Relaxed structures from a DFT study of Ni at the Σ19 (116)[1-10] symmetric tilt grain boundary in bcc Mo

They can include metastable forms and reference structures, such as a clean host or a free molecule. Learned potentials proposed many of the starting structures, and made any amorphous part.

A slab (Mo107Ni), relaxed in r2SCAN with the first 14 atoms held:
108
Lattice="4.4559 6.867 0 -4.4559 6.867 0 0 0 39.98" pbc="T T F"
Mo -1.113 6.954 18.646
Mo 3.343 6.954 18.646
Mo 1.115 4.88 19.193
Mo 1.115 11.747 19.193
Mo -1.113 2.616 19.312
Mo -1.113 9.483 19.312
Mo 1.115 2.745 20.704
Mo -1.113 4.949 20.741
Mo 1.115 9.612 20.704
Mo -1.113 11.816 20.741
Mo -3.341 7.062 21.288
Mo 1.115 7.062 21.288
Mo -1.113 2.389 22.086
Mo -1.113 9.256 22.086
Mo -1.115 4.174 6.501
Mo -1.115 11.041 6.501
Mo 1.113 1.93 6.999
Mo 1.113 8.797 6.999
Mo -1.115 6.52 7.424
Mo 3.341 6.52 7.424
Mo 1.113 4.43 7.796
Mo 1.113 11.297 7.796
Mo -1.115 2.311 8.276
Mo -1.115 9.178 8.276
Mo -3.343 6.999 8.816
Mo 1.113 6.999 8.816
Mo -1.115 4.839 9.397
Mo -1.115 11.706 9.397
Mo 1.113 2.671 9.897
Mo 1.113 9.538 9.897
Mo -1.115 7.359 10.406
Mo 3.341 7.359 10.406
Mo -3.343 5.187 10.884
Mo 1.113 5.187 10.884
Mo -1.115 3.008 11.396
Mo -1.115 9.875 11.396
Mo -3.342 7.707 11.908
Mo 1.113 7.707 11.908
Mo -1.115 5.546 12.44
Mo 3.341 5.546 12.44
Mo 1.113 3.385 12.954
Mo 1.113 10.252 12.954
Mo -1.114 8.074 13.436
Mo 3.341 8.074 13.436
Mo -3.342 5.916 13.975
Mo 1.114 5.915 13.975
Mo -1.114 3.742 14.47
Mo -1.114 10.609 14.47
Mo -3.342 8.43 14.959
Mo 1.114 8.43 14.959
Mo -1.114 6.264 15.511
Mo 3.342 6.264 15.511
Mo 1.114 4.111 16.023
Mo 1.114 10.978 16.023
Mo -1.114 1.9 16.448
Mo -1.114 8.766 16.449
Mo -3.342 6.627 17.088
Mo 1.115 6.627 17.088
Mo -1.113 4.501 17.547
Mo -1.113 11.367 17.548
Mo 1.114 2.259 17.933
Mo 1.115 9.126 17.933
Mo 1.115 4.638 22.43
Mo 1.115 11.505 22.43
Mo -1.113 6.748 22.876
Mo 3.343 6.748 22.875
Mo 1.116 2.021 23.544
Mo 1.115 8.888 23.544
Mo -1.113 4.236 23.96
Mo -1.113 11.102 23.96
Mo -3.341 6.386 24.46
Mo 1.116 6.386 24.46
Mo -1.113 8.547 25.033
Mo 3.343 8.545 25.036
Mo 1.115 3.864 25.508
Mo 1.115 10.731 25.508
Mo -1.113 6.038 26.003
Mo 3.343 6.038 26.003
Mo -3.341 8.197 26.542
Mo 1.115 8.197 26.542
Mo -1.113 3.506 27.029
Mo -1.113 10.369 27.041
Mo -3.339 5.671 27.54
Mo 1.113 5.671 27.54
Mo -1.113 7.824 28.076
Mo 3.343 7.829 28.077
Mo 1.122 3.125 28.58
Mo 1.108 9.992 28.58
Mo -1.113 5.297 29.085
Mo 3.343 5.303 29.094
Mo -3.339 7.48 29.576
Mo 1.113 7.48 29.576
Mo -1.113 2.8 30.081
Mo -1.113 9.643 30.12
Mo 1.115 4.966 30.59
Mo 1.115 11.833 30.59
Mo -1.113 7.075 31.16
Mo 3.343 7.125 31.166
Mo 1.093 2.44 31.691
Mo 1.137 9.307 31.691
Mo -1.113 11.465 32.142
Mo -1.113 4.543 32.19
Mo -3.32 6.653 32.553
Mo 1.094 6.652 32.553
Ni -1.113 8.974 32.803
Mo -1.113 2.098 32.981
Mo 1.19 4.222 33.447
Mo 1.041 11.09 33.447

A slab (Mo108Ni), relaxed in r2SCAN with the first 14 atoms held:
109
Lattice="4.4559 6.867 0 -4.4559 6.867 0 0 0 39.98" pbc="T T F"
Mo -1.113 6.954 18.646
Mo 3.343 6.954 18.646
Mo 1.115 4.88 19.193
Mo 1.115 11.747 19.193
Mo -1.113 2.616 19.312
Mo -1.113 9.483 19.312
Mo 1.115 2.745 20.704
Mo -1.113 4.949 20.741
Mo 1.115 9.612 20.704
Mo -1.113 11.816 20.741
Mo -3.341 7.062 21.288
Mo 1.115 7.062 21.288
Mo -1.113 2.389 22.086
Mo -1.113 9.256 22.086
Mo -1.113 4.17 6.501
Mo -1.113 11.037 6.501
Mo 1.115 1.925 6.999
Mo 1.115 8.792 6.999
Mo -1.113 6.515 7.424
Mo 3.343 6.515 7.424
Mo 1.115 4.426 7.796
Mo 1.115 11.293 7.796
Mo -1.113 2.307 8.276
Mo -1.113 9.174 8.276
Mo -3.341 6.995 8.816
Mo 1.115 6.995 8.816
Mo -1.113 4.835 9.397
Mo -1.113 11.702 9.397
Mo 1.115 2.668 9.897
Mo 1.115 9.535 9.897
Mo -1.113 7.355 10.406
Mo 3.343 7.355 10.406
Mo -3.341 5.183 10.884
Mo 1.115 5.183 10.884
Mo -1.113 3.005 11.396
Mo -1.113 9.872 11.396
Mo -3.341 7.704 11.908
Mo 1.115 7.704 11.908
Mo -1.113 5.543 12.44
Mo 3.343 5.543 12.44
Mo 1.115 3.382 12.954
Mo 1.115 10.249 12.954
Mo -1.113 8.071 13.436
Mo 3.343 8.071 13.436
Mo -3.341 5.913 13.975
Mo 1.115 5.913 13.975
Mo -1.113 3.74 14.47
Mo -1.113 10.607 14.47
Mo -3.341 8.428 14.959
Mo 1.115 8.428 14.959
Mo -1.113 6.262 15.511
Mo 3.343 6.262 15.511
Mo 1.115 4.109 16.023
Mo 1.115 10.976 16.023
Mo -1.113 1.898 16.448
Mo -1.113 8.765 16.448
Mo -3.341 6.626 17.087
Mo 1.115 6.626 17.087
Mo -1.113 4.5 17.548
Mo -1.113 11.367 17.548
Mo 1.115 2.258 17.933
Mo 1.115 9.125 17.933
Mo 1.115 4.638 22.43
Mo 1.115 11.505 22.431
Mo -1.113 6.749 22.876
Mo 3.343 6.749 22.876
Mo 1.115 2.022 23.544
Mo 1.115 8.889 23.542
Mo -1.113 4.237 23.962
Mo -1.113 11.104 23.962
Mo -3.341 6.387 24.459
Mo 1.115 6.387 24.461
Mo -1.113 8.546 25.034
Mo 3.343 8.546 25.034
Mo 1.115 3.866 25.51
Mo 1.115 10.732 25.509
Mo -1.113 6.036 26.006
Mo 3.344 6.036 26.006
Mo -3.341 8.194 26.548
Mo 1.115 8.193 26.538
Mo -1.116 3.507 27.033
Mo -1.11 10.374 27.033
Mo -3.341 5.673 27.538
Mo 1.115 5.67 27.542
Mo -1.114 7.828 28.079
Mo 3.344 7.828 28.079
Mo 1.115 3.132 28.58
Mo 1.115 10.002 28.576
Mo -1.114 5.303 29.1
Mo 3.344 5.303 29.1
Mo -3.341 7.476 29.593
Mo 1.115 7.475 29.562
Mo -1.112 2.787 30.092
Mo -1.113 9.654 30.092
Mo 1.115 4.966 30.59
Mo 1.115 11.816 30.576
Mo -1.123 7.12 31.176
Mo 3.353 7.12 31.176
Mo 1.115 2.451 31.658
Mo 1.115 9.288 31.683
Mo -1.095 4.547 32.192
Mo -1.131 11.414 32.192
Mo -3.341 6.607 32.614
Mo 1.115 6.688 32.564
Mo -1.166 2.043 33.032
Mo -1.06 8.91 33.032
Mo 1.115 4.312 33.504
Mo 1.115 11.112 33.483
Ni 1.115 1.75 34.054
